Relaxed surfaces of OsCoO4 (C2/m)

Miller indices refer to the conventional cell with roughly a = 9.3 Å, b = 5.8 Å, c = 4.7 Å, beta = 93.0°. A slab's termination, or an adsorbate's site, needn't be the most stable one. Unless it was free, the lattice is the bulk crystal's, which may come from another functional.

A (20-1) slab (8 Co, 32 O and 8 Os atoms), relaxed in r2SCAN:
48
Lattice="5.6696 0 0 -2.8348 6.3907 0 0 0 27.5362" pbc="T T F"
O 2.835 0.09 7.082
O 0 0.077 7.399
Os 1.549 0.079 8.542
Os 4.12 0.079 8.542
O 1.481 1.973 8.584
O 4.189 1.973 8.584
O -1.361 4.576 8.573
O 1.361 4.576 8.573
Co 2.835 3.35 8.701
Co 0 3.199 8.923
O 0 0.09 9.835
O 2.835 0.064 10.009
O 2.835 3.314 10.656
O 0 3.266 10.864
Co 0 0.146 11.848
O 1.492 1.418 12.037
O 4.178 1.418 12.037
Co 2.835 0.039 12.083
Os 1.548 3.287 12.124
Os 4.121 3.287 12.124
O -1.445 5.156 12.056
O 1.445 5.156 12.056
O 0 3.286 13.34
O 2.835 3.269 13.596
O 0 0.13 13.941
O 2.835 0.113 14.196
Os 1.287 0.113 15.412
Os 4.383 0.113 15.412
O 1.343 1.981 15.499
O 4.327 1.981 15.499
Co 0 3.361 15.453
O -1.445 4.634 15.48
O 1.445 4.634 15.48
Co 2.835 3.254 15.688
O 2.835 0.134 16.673
O 0 0.086 16.88
O 0 3.336 17.528
O 2.835 3.31 17.701
Co 2.835 0.201 18.613
Co 0 0.05 18.835
O 1.354 1.427 18.952
O 4.315 1.427 18.952
Os -1.286 3.32 18.994
Os 1.286 3.32 18.994
O -1.361 5.214 18.963
O 1.361 5.214 18.963
O 2.835 3.322 20.137
O 0 3.309 20.454

A (20-1) slab with O added as an adsorbate (16 Co, 65 O and 16 Os atoms, net moment 1.8 μB), relaxed in r2SCAN with the first 48 atoms held:
97
Lattice="2.8348 6.3907 0 -8.5045 6.3907 0 0 0 27.5362" pbc="T T F"
O -5.67 6.481 5.832
O 0 6.481 5.832
O 0 0.077 6.149
O -2.835 6.468 6.149
O -1.481 1.973 7.334
O -4.308 4.576 7.323
O -1.361 4.576 7.323
O 1.361 4.576 7.323
Os -6.955 6.47 7.292
Os -4.384 6.47 7.292
Os -1.286 6.47 7.292
Os 1.286 6.47 7.292
O -7.024 8.363 7.334
O -4.315 8.363 7.334
O -1.354 8.363 7.334
O -4.196 10.967 7.323
Co -2.835 3.35 7.451
Co -5.67 9.74 7.451
Co 0 3.199 7.673
Co -2.835 9.59 7.673
O 0 0.09 8.585
O -2.835 6.48 8.585
O -5.67 6.454 8.759
O 0 6.454 8.759
O -2.835 3.314 9.406
O -5.67 9.705 9.406
O 0 3.266 9.614
O -2.835 9.656 9.614
Co 0 0.146 10.598
Co -2.835 6.537 10.598
O -1.492 1.418 10.787
O -4.224 5.156 10.806
O -1.445 5.156 10.806
O 1.445 5.156 10.806
Co -5.67 6.429 10.833
Co 0 6.429 10.833
O -7.013 7.809 10.787
O -4.327 7.809 10.787
O -1.343 7.809 10.787
O -4.28 11.547 10.806
Os -4.121 3.287 10.874
Os -1.548 3.287 10.874
Os -6.956 9.678 10.874
Os -4.383 9.678 10.874
O 0 3.286 12.09
O -2.835 9.677 12.09
O -2.835 3.269 12.346
O -5.67 9.66 12.346
O 0.019 0.131 12.697
O -2.854 6.525 12.699
O -0.001 6.503 12.929
O -5.67 6.505 12.966
Os -1.553 6.506 14.147
Os 1.548 6.504 14.142
O -1.343 1.98 14.238
Co 0 3.365 14.186
O -4.219 4.637 14.228
O -1.448 4.636 14.211
O 1.448 4.637 14.217
Os -7.198 6.505 14.195
Os -4.138 6.509 14.198
O -1.489 8.373 14.231
Co -2.832 9.757 14.191
O -4.282 11.025 14.239
O -7.163 8.373 14.258
O -4.182 8.378 14.252
Co -2.831 3.253 14.422
Co -5.675 9.646 14.436
O -0.002 6.528 15.402
O -5.666 6.527 15.467
O -0.023 0.083 15.63
O -2.813 6.478 15.627
O -2.805 9.745 16.242
O -0.012 3.367 16.254
O -2.818 3.29 16.443
O -5.693 9.683 16.427
Co -0.008 6.576 17.35
Co -0.026 0.074 17.54
O -4.233 5.267 17.627
Co -2.814 6.495 17.566
O -7.185 7.774 17.629
O -4.145 7.818 17.586
O -4.243 11.604 17.581
O -1.361 1.404 17.701
Os -4.377 3.344 17.711
Os -1.287 3.333 17.721
Os 1.279 3.317 17.708
O -1.376 5.246 17.716
O 1.36 5.242 17.715
O -1.5 7.785 17.725
Os -4.124 9.715 17.695
Co -5.667 6.56 17.75
O -2.833 3.32 18.841
O -5.677 9.671 18.822
O -2.861 9.769 19.147
O 0 3.301 19.166
O -5.671 6.589 19.342

A (20-1) slab with O added as an adsorbate (16 Co, 65 O and 16 Os atoms, net moment 1 μB), relaxed in r2SCAN with the first 48 atoms held:
97
Lattice="2.8348 6.3907 0 -8.5045 6.3907 0 0 0 27.5362" pbc="T T F"
O -5.67 6.481 5.832
O 0 6.481 5.832
O 0 0.077 6.149
O -2.835 6.468 6.149
O -1.481 1.973 7.334
O -4.308 4.576 7.323
O -1.361 4.576 7.323
O 1.361 4.576 7.323
Os -6.955 6.47 7.292
Os -4.384 6.47 7.292
Os -1.286 6.47 7.292
Os 1.286 6.47 7.292
O -7.024 8.363 7.334
O -4.315 8.363 7.334
O -1.354 8.363 7.334
O -4.196 10.967 7.323
Co -2.835 3.35 7.451
Co -5.67 9.74 7.451
Co 0 3.199 7.673
Co -2.835 9.59 7.673
O 0 0.09 8.585
O -2.835 6.48 8.585
O -5.67 6.454 8.759
O 0 6.454 8.759
O -2.835 3.314 9.406
O -5.67 9.705 9.406
O 0 3.266 9.614
O -2.835 9.656 9.614
Co 0 0.146 10.598
Co -2.835 6.537 10.598
O -1.492 1.418 10.787
O -4.224 5.156 10.806
O -1.445 5.156 10.806
O 1.445 5.156 10.806
Co -5.67 6.429 10.833
Co 0 6.429 10.833
O -7.013 7.809 10.787
O -4.327 7.809 10.787
O -1.343 7.809 10.787
O -4.28 11.547 10.806
Os -4.121 3.287 10.874
Os -1.548 3.287 10.874
Os -6.956 9.678 10.874
Os -4.383 9.678 10.874
O 0 3.286 12.09
O -2.835 9.677 12.09
O -2.835 3.269 12.346
O -5.67 9.66 12.346
O 0.008 0.139 12.659
O -2.845 6.506 12.683
O -5.667 6.523 12.941
O 0.001 6.515 12.911
Os -1.544 6.502 14.138
Os 1.552 6.509 14.119
O -1.315 2.02 14.203
Co 0.006 3.347 14.151
O -4.228 4.639 14.229
O -1.421 4.597 14.187
O 1.43 4.614 14.155
Os -7.218 6.52 14.151
Os -4.128 6.508 14.159
O -7.178 8.426 14.208
O -4.177 8.382 14.223
O -1.493 8.378 14.209
Co -2.839 9.758 14.172
O -4.273 11.042 14.178
Co -2.835 3.26 14.375
Co -5.656 9.665 14.387
O -5.695 6.541 15.424
O 0.013 6.542 15.365
O -0.01 0.052 15.591
O -2.825 6.504 15.616
O 0.033 3.399 16.103
O -2.841 9.699 16.241
O -2.824 3.263 16.374
O -5.607 9.747 16.396
Co 0.049 6.628 17.302
Co -5.642 6.565 17.381
Co 0.024 0.155 17.529
O -4.261 5.272 17.523
O -7.124 7.8 17.525
O -1.3 1.455 17.587
Os -1.26 3.363 17.602
Os 1.329 3.368 17.597
O -1.342 5.235 17.557
Co -2.802 6.437 17.559
Os -4.361 3.33 17.665
O 1.415 5.308 17.662
O -7.006 5.365 17.692
O -1.492 7.763 17.732
Os -4.097 9.855 17.714
O -4.206 7.757 17.841
O -2.777 3.364 18.759
O -5.676 9.794 18.777
O -4.95 7.235 18.941
O 0.018 3.342 19.042
O -2.807 9.802 19.14

A (20-1) slab with O added as an adsorbate (16 Co, 65 O and 16 Os atoms, net moment 2.5 μB), relaxed in r2SCAN with the first 48 atoms held:
97
Lattice="2.8348 6.3907 0 -8.5045 6.3907 0 0 0 27.5362" pbc="T T F"
O -5.67 6.481 5.832
O 0 6.481 5.832
O 0 0.077 6.149
O -2.835 6.468 6.149
O -1.481 1.973 7.334
O -4.308 4.576 7.323
O -1.361 4.576 7.323
O 1.361 4.576 7.323
Os -6.955 6.47 7.292
Os -4.384 6.47 7.292
Os -1.286 6.47 7.292
Os 1.286 6.47 7.292
O -7.024 8.363 7.334
O -4.315 8.363 7.334
O -1.354 8.363 7.334
O -4.196 10.967 7.323
Co -2.835 3.35 7.451
Co -5.67 9.74 7.451
Co 0 3.199 7.673
Co -2.835 9.59 7.673
O 0 0.09 8.585
O -2.835 6.48 8.585
O -5.67 6.454 8.759
O 0 6.454 8.759
O -2.835 3.314 9.406
O -5.67 9.705 9.406
O 0 3.266 9.614
O -2.835 9.656 9.614
Co 0 0.146 10.598
Co -2.835 6.537 10.598
O -1.492 1.418 10.787
O -4.224 5.156 10.806
O -1.445 5.156 10.806
O 1.445 5.156 10.806
Co -5.67 6.429 10.833
Co 0 6.429 10.833
O -7.013 7.809 10.787
O -4.327 7.809 10.787
O -1.343 7.809 10.787
O -4.28 11.547 10.806
Os -4.121 3.287 10.874
Os -1.548 3.287 10.874
Os -6.956 9.678 10.874
Os -4.383 9.678 10.874
O 0 3.286 12.09
O -2.835 9.677 12.09
O -2.835 3.269 12.346
O -5.67 9.66 12.346
O -0.002 0.12 12.667
O -2.833 6.528 12.653
O -5.67 6.515 12.907
O 0.004 6.533 12.926
Os -7.213 6.493 14.125
Os -4.117 6.506 14.118
Os -1.551 6.521 14.134
Os 1.548 6.516 14.142
Co -2.835 9.736 14.137
O -1.33 1.997 14.245
Co 0.009 3.365 14.217
O -4.241 4.612 14.154
O -1.434 4.649 14.193
O 1.431 4.644 14.224
O -7.179 8.365 14.23
O -4.162 8.412 14.198
O -1.509 8.427 14.197
O -4.257 10.989 14.176
Co -2.819 3.277 14.395
Co -5.691 9.652 14.393
O -5.66 6.536 15.362
O -0.01 6.554 15.395
O 0.008 0.083 15.608
O -2.841 6.455 15.586
O -2.828 9.781 16.068
O -2.783 3.328 16.381
O -0.008 3.357 16.391
O -5.727 9.688 16.374
Co -5.666 6.613 17.293
Co -0.004 6.599 17.343
Co 0.005 0.073 17.536
Co -2.831 6.507 17.522
Os -4.393 3.355 17.578
O -4.278 5.273 17.609
O -4.158 7.812 17.551
O -1.511 7.813 17.561
Os -4.113 9.729 17.575
O -4.197 11.618 17.575
O -1.369 1.423 17.74
O 1.376 5.245 17.723
O -7.14 7.807 17.741
Os -1.337 3.35 17.804
Os 1.321 3.339 17.805
O -1.401 5.28 17.755
O -2.936 3.327 18.812
O -5.574 9.712 18.81
O -2.836 9.73 19.025
O -0.682 3.346 19.656
O 0.67 3.338 19.654

A (20-1) slab (16 Co, 64 O and 16 Os atoms), relaxed in r2SCAN with the first 48 atoms held:
96
Lattice="2.8348 6.3907 0 -8.5045 6.3907 0 0 0 27.5362" pbc="T T F"
O -5.67 6.481 5.832
O 0 6.481 5.832
O 0 0.077 6.149
O -2.835 6.468 6.149
O -1.481 1.973 7.334
O -4.308 4.576 7.323
O -1.361 4.576 7.323
O 1.361 4.576 7.323
Os -6.955 6.47 7.292
Os -4.384 6.47 7.292
Os -1.286 6.47 7.292
Os 1.286 6.47 7.292
O -7.024 8.363 7.334
O -4.315 8.363 7.334
O -1.354 8.363 7.334
O -4.196 10.967 7.323
Co -2.835 3.35 7.451
Co -5.67 9.74 7.451
Co 0 3.199 7.673
Co -2.835 9.59 7.673
O 0 0.09 8.585
O -2.835 6.48 8.585
O -5.67 6.454 8.759
O 0 6.454 8.759
O -2.835 3.314 9.406
O -5.67 9.705 9.406
O 0 3.266 9.614
O -2.835 9.656 9.614
Co 0 0.146 10.598
Co -2.835 6.537 10.598
O -1.492 1.418 10.787
O -4.224 5.156 10.806
O -1.445 5.156 10.806
O 1.445 5.156 10.806
Co -5.67 6.429 10.833
Co 0 6.429 10.833
O -7.013 7.809 10.787
O -4.327 7.809 10.787
O -1.343 7.809 10.787
O -4.28 11.547 10.806
Os -4.121 3.287 10.874
Os -1.548 3.287 10.874
Os -6.956 9.678 10.874
Os -4.383 9.678 10.874
O 0 3.286 12.09
O -2.835 9.677 12.09
O -2.835 3.269 12.346
O -5.67 9.66 12.346
O 0 0.132 12.692
O -2.834 6.524 12.692
O -5.669 6.507 12.948
O 0.001 6.506 12.948
Co 0 3.364 14.204
O -4.223 4.637 14.231
O -1.443 4.637 14.231
O 1.447 4.636 14.232
Os -7.217 6.507 14.164
Os -4.121 6.508 14.163
Os -1.547 6.507 14.164
Os 1.549 6.506 14.163
Co -2.832 9.755 14.204
O -4.279 11.028 14.232
O -1.343 1.984 14.252
O -7.161 8.376 14.251
O -4.177 8.377 14.252
O -1.491 8.376 14.253
Co -2.833 3.259 14.442
Co -5.668 9.648 14.444
O -5.669 6.528 15.424
O 0.001 6.528 15.424
O 0.001 0.089 15.631
O -2.834 6.479 15.631
O 0.003 3.342 16.28
O -2.831 9.734 16.28
O -2.833 3.317 16.454
O -5.668 9.707 16.454
Co -5.668 6.598 17.363
Co 0.002 6.596 17.365
Co 0.004 0.056 17.587
Co -2.831 6.446 17.587
O -1.353 1.432 17.702
Os -4.381 3.327 17.747
Os -1.282 3.325 17.747
Os 1.288 3.327 17.747
O -4.306 5.221 17.719
O -1.358 5.219 17.715
O 1.364 5.222 17.718
O -7.148 7.823 17.706
O -4.187 7.824 17.698
O -1.479 7.823 17.707
Os -4.117 9.717 17.748
O -4.194 11.61 17.712
O -2.832 3.328 18.889
O -5.665 9.718 18.89
O 0.001 3.314 19.208
O -2.836 9.705 19.208

A (20-1) slab with O2H added as an adsorbate (16 Co, 1 H, 66 O and 16 Os atoms, net moment 4.2 μB), relaxed in r2SCAN with the first 48 atoms held:
99
Lattice="2.8348 6.3907 0 -8.5045 6.3907 0 0 0 27.5362" pbc="T T F"
O -5.67 6.481 5.832
O 0 6.481 5.832
O 0 0.077 6.149
O -2.835 6.468 6.149
O -1.481 1.973 7.334
O -4.308 4.576 7.323
O -1.361 4.576 7.323
O 1.361 4.576 7.323
Os -6.955 6.47 7.292
Os -4.384 6.47 7.292
Os -1.286 6.47 7.292
Os 1.286 6.47 7.292
O -7.024 8.363 7.334
O -4.315 8.363 7.334
O -1.354 8.363 7.334
O -4.196 10.967 7.323
Co -2.835 3.35 7.451
Co -5.67 9.74 7.451
Co 0 3.199 7.673
Co -2.835 9.59 7.673
O 0 0.09 8.585
O -2.835 6.48 8.585
O -5.67 6.454 8.759
O 0 6.454 8.759
O -2.835 3.314 9.406
O -5.67 9.705 9.406
O 0 3.266 9.614
O -2.835 9.656 9.614
Co 0 0.146 10.598
Co -2.835 6.537 10.598
O -1.492 1.418 10.787
O -4.224 5.156 10.806
O -1.445 5.156 10.806
O 1.445 5.156 10.806
Co -5.67 6.429 10.833
Co 0 6.429 10.833
O -7.013 7.809 10.787
O -4.327 7.809 10.787
O -1.343 7.809 10.787
O -4.28 11.547 10.806
Os -4.121 3.287 10.874
Os -1.548 3.287 10.874
Os -6.956 9.678 10.874
Os -4.383 9.678 10.874
O 0 3.286 12.09
O -2.835 9.677 12.09
O -2.835 3.269 12.346
O -5.67 9.66 12.346
O 0.001 0.108 12.633
O -2.839 6.492 12.647
O -5.653 6.482 12.938
O -0.01 6.491 12.894
O -1.363 2.034 14.143
Co -0.019 3.324 14.117
O 1.417 4.594 14.147
Os -7.216 6.482 14.11
Os -4.104 6.488 14.142
Os -1.548 6.489 14.112
Os 1.537 6.482 14.091
O -7.183 8.412 14.142
O -4.156 8.387 14.14
O -1.46 8.416 14.137
Co -2.817 9.695 14.086
Co -2.832 3.267 14.234
O -4.2 4.553 14.168
O -1.469 4.559 14.158
O -4.26 10.962 14.151
Co -5.676 9.649 14.318
O 0.005 6.524 15.34
O -5.693 6.568 15.391
O -0.015 0.058 15.546
O -2.778 6.475 15.59
O -2.848 9.695 15.978
O 0.013 3.33 16.051
O -2.822 3.208 16.185
O -5.682 9.703 16.274
O -4.299 5.208 17.218
Co -5.621 6.519 17.332
Co -0.009 6.568 17.287
O -4.217 7.774 17.301
Os -1.554 9.669 17.433
Co 0.038 0.085 17.474
O -1.312 1.374 17.545
Os -1.291 3.316 17.499
Os 1.309 3.32 17.533
O -1.425 5.219 17.516
Co -2.924 6.455 17.477
Os -4.126 9.701 17.474
O -4.17 11.648 17.505
O 1.401 5.239 17.571
O -7.113 7.743 17.551
O -1.541 7.743 17.56
O -2.867 3.299 18.578
O -5.625 9.686 18.65
O -2.804 9.766 18.904
O -0.019 3.324 18.963
O -4.912 6.414 19.28
O -3.449 6.429 19.255
H -5.084 5.492 19.561

A (20-1) slab with O2H added as an adsorbate (16 Co, 1 H, 66 O and 16 Os atoms, net moment 2.4 μB), relaxed in r2SCAN with the first 48 atoms held:
99
Lattice="2.8348 6.3907 0 -8.5045 6.3907 0 0 0 27.5362" pbc="T T F"
O -5.67 6.481 5.832
O 0 6.481 5.832
O 0 0.077 6.149
O -2.835 6.468 6.149
O -1.481 1.973 7.334
O -4.308 4.576 7.323
O -1.361 4.576 7.323
O 1.361 4.576 7.323
Os -6.955 6.47 7.292
Os -4.384 6.47 7.292
Os -1.286 6.47 7.292
Os 1.286 6.47 7.292
O -7.024 8.363 7.334
O -4.315 8.363 7.334
O -1.354 8.363 7.334
O -4.196 10.967 7.323
Co -2.835 3.35 7.451
Co -5.67 9.74 7.451
Co 0 3.199 7.673
Co -2.835 9.59 7.673
O 0 0.09 8.585
O -2.835 6.48 8.585
O -5.67 6.454 8.759
O 0 6.454 8.759
O -2.835 3.314 9.406
O -5.67 9.705 9.406
O 0 3.266 9.614
O -2.835 9.656 9.614
Co 0 0.146 10.598
Co -2.835 6.537 10.598
O -1.492 1.418 10.787
O -4.224 5.156 10.806
O -1.445 5.156 10.806
O 1.445 5.156 10.806
Co -5.67 6.429 10.833
Co 0 6.429 10.833
O -7.013 7.809 10.787
O -4.327 7.809 10.787
O -1.343 7.809 10.787
O -4.28 11.547 10.806
Os -4.121 3.287 10.874
Os -1.548 3.287 10.874
Os -6.956 9.678 10.874
Os -4.383 9.678 10.874
O 0 3.286 12.09
O -2.835 9.677 12.09
O -2.835 3.269 12.346
O -5.67 9.66 12.346
O -2.833 6.565 12.638
O -0.002 0.166 12.67
O -5.679 6.564 12.908
O 0.009 6.567 12.909
Co 0 3.374 14.109
O -4.241 4.636 14.102
O -1.424 4.639 14.096
O 1.424 4.641 14.126
Os -7.223 6.533 14.14
Os -4.123 6.532 14.103
Os -1.545 6.529 14.111
Os 1.548 6.531 14.143
Co -2.832 9.76 14.124
O -4.268 11.017 14.132
O -1.318 2.055 14.2
O -4.156 8.437 14.227
O -1.517 8.436 14.209
O -7.172 8.453 14.218
Co -2.834 3.295 14.35
Co -5.669 9.698 14.363
O -5.662 6.551 15.353
O -0.008 6.574 15.351
O -0.005 0.067 15.619
O -2.833 6.427 15.57
O -0.017 3.497 16.037
O -2.798 9.89 16.079
O -2.828 3.417 16.323
O -5.673 9.804 16.344
Co -5.658 6.67 17.292
Co 0.012 6.621 17.354
O -1.374 1.478 17.473
Os 1.237 3.406 17.531
Co -2.864 6.577 17.472
O -7.157 7.872 17.511
O -4.209 7.943 17.541
Co -0.014 0.185 17.566
Os -4.359 3.412 17.585
Os -1.281 3.409 17.558
O -7.07 5.333 17.584
O -1.333 5.32 17.588
O 1.337 5.352 17.582
O -1.425 7.841 17.563
Os -4.086 9.828 17.552
O -4.325 5.345 17.705
O -2.808 3.396 18.718
O -5.688 9.786 18.842
O -0.021 3.366 19.002
O -2.846 9.774 19.019
O -0.028 0.374 19.423
H -5.701 10.619 19.389
O -5.717 12.104 20.133

A (20-1) slab (16 Co, 64 O and 16 Os atoms, net moment 3.5 μB), relaxed in r2SCAN with the first 48 atoms held:
96
Lattice="2.8348 6.3907 0 -8.5045 6.3907 0 0 0 27.5362" pbc="T T F"
O -5.67 6.481 5.832
O 0 6.481 5.832
O 0 0.077 6.149
O -2.835 6.468 6.149
O -1.481 1.973 7.334
O -4.308 4.576 7.323
O -1.361 4.576 7.323
O 1.361 4.576 7.323
Os -6.955 6.47 7.292
Os -4.384 6.47 7.292
Os -1.286 6.47 7.292
Os 1.286 6.47 7.292
O -7.024 8.363 7.334
O -4.315 8.363 7.334
O -1.354 8.363 7.334
O -4.196 10.967 7.323
Co -2.835 3.35 7.451
Co -5.67 9.74 7.451
Co 0 3.199 7.673
Co -2.835 9.59 7.673
O 0 0.09 8.585
O -2.835 6.48 8.585
O -5.67 6.454 8.759
O 0 6.454 8.759
O -2.835 3.314 9.406
O -5.67 9.705 9.406
O 0 3.266 9.614
O -2.835 9.656 9.614
Co 0 0.146 10.598
Co -2.835 6.537 10.598
O -1.492 1.418 10.787
O -4.224 5.156 10.806
O -1.445 5.156 10.806
O 1.445 5.156 10.806
Co -5.67 6.429 10.833
Co 0 6.429 10.833
O -7.013 7.809 10.787
O -4.327 7.809 10.787
O -1.343 7.809 10.787
O -4.28 11.547 10.806
Os -4.121 3.287 10.874
Os -1.548 3.287 10.874
Os -6.956 9.678 10.874
Os -4.383 9.678 10.874
O 0 3.286 12.09
O -2.835 9.677 12.09
O -2.835 3.269 12.346
O -5.67 9.66 12.346
O -0.002 0.12 12.655
O -2.831 6.502 12.669
O -5.675 6.522 12.923
O 0.005 6.498 12.925
Os -7.223 6.508 14.131
Os -4.118 6.505 14.138
Os -1.535 6.485 14.134
Os 1.559 6.496 14.131
O -1.323 2.01 14.193
Co 0.002 3.33 14.17
O -4.231 4.636 14.203
O -1.417 4.586 14.194
O 1.434 4.599 14.2
O -7.184 8.409 14.215
O -4.169 8.379 14.232
O -1.497 8.359 14.213
Co -2.824 9.75 14.189
O -4.275 11.034 14.213
Co -2.844 3.253 14.403
Co -5.662 9.651 14.397
O -5.673 6.545 15.384
O 0.011 6.537 15.383
O -0.009 0.069 15.61
O -2.82 6.448 15.601
O -0.002 3.361 16.136
O -2.83 9.748 16.251
O -2.84 3.291 16.404
O -5.664 9.683 16.406
Co -5.656 6.586 17.327
Co -0.008 6.592 17.318
Co 0.003 0.081 17.521
O -1.346 1.406 17.635
Os -1.286 3.341 17.634
Os 1.28 3.332 17.634
O -1.394 5.257 17.639
O 1.364 5.252 17.639
Co -2.828 6.487 17.561
O -7.152 7.784 17.631
Os -4.377 3.337 17.705
O -4.265 5.249 17.669
O -4.159 7.783 17.665
O -1.498 7.79 17.678
Os -4.125 9.716 17.703
O -4.203 11.626 17.679
O -2.803 3.315 18.802
O -5.702 9.7 18.798
O -0.003 3.322 19.078
O -2.832 9.73 19.16
